Relaxed structures: Ge/MgS on MgS0.6875Se0.3125(110)

Each layer is strained to the substrate's lattice, and an alloy is one quasirandom cell.

Bulk MgS, strained in its (110) plane (MgS), relaxed in r2SCAN+rVV10:
{"group": "Imm2", "cell": {"a": 3.941, "b": 4.057, "c": 5.737}, "sites": [["Mg", "2b", 0, 0.5, 0.2523], ["S", "2a", 0, 0, 0.4977]]}

A superlattice of the two layers (16 Ge, 8 Mg and 8 S atoms), relaxed in r2SCAN:
32
Lattice="4.0567 0 0 0 5.737 0 0 0 31.6478" pbc="T T T"
Ge 2.028 4.428 0.906
Ge 0 0.085 1.113
Ge 0 1.72 2.96
Ge 2.028 3.138 2.988
Ge 0 0.238 4.939
Ge 2.028 4.555 4.985
Ge 0 1.688 6.93
Ge 2.028 3.108 6.968
Ge 0 0.239 8.916
Ge 2.028 4.556 8.955
Ge 0 1.686 10.899
Ge 2.028 3.106 10.945
Ge 0 0.269 12.897
Ge 2.028 4.588 12.924
Ge 2.028 2.953 14.771
Ge 0 1.559 14.979
S 2.028 4.122 16.882
Mg 0 5.557 16.926
Mg 2.028 2.603 18.843
S 0 1.225 18.93
S 2.028 4.089 20.799
Mg 0 5.486 20.863
S 0 1.229 22.81
Mg 2.028 2.628 22.767
S 2.028 4.098 24.722
Mg 0 5.496 24.766
S 0 1.22 26.733
Mg 2.028 2.617 26.669
S 2.028 4.093 28.602
Mg 0 5.472 28.689
S 0 1.253 30.65
Mg 2.028 2.688 30.606
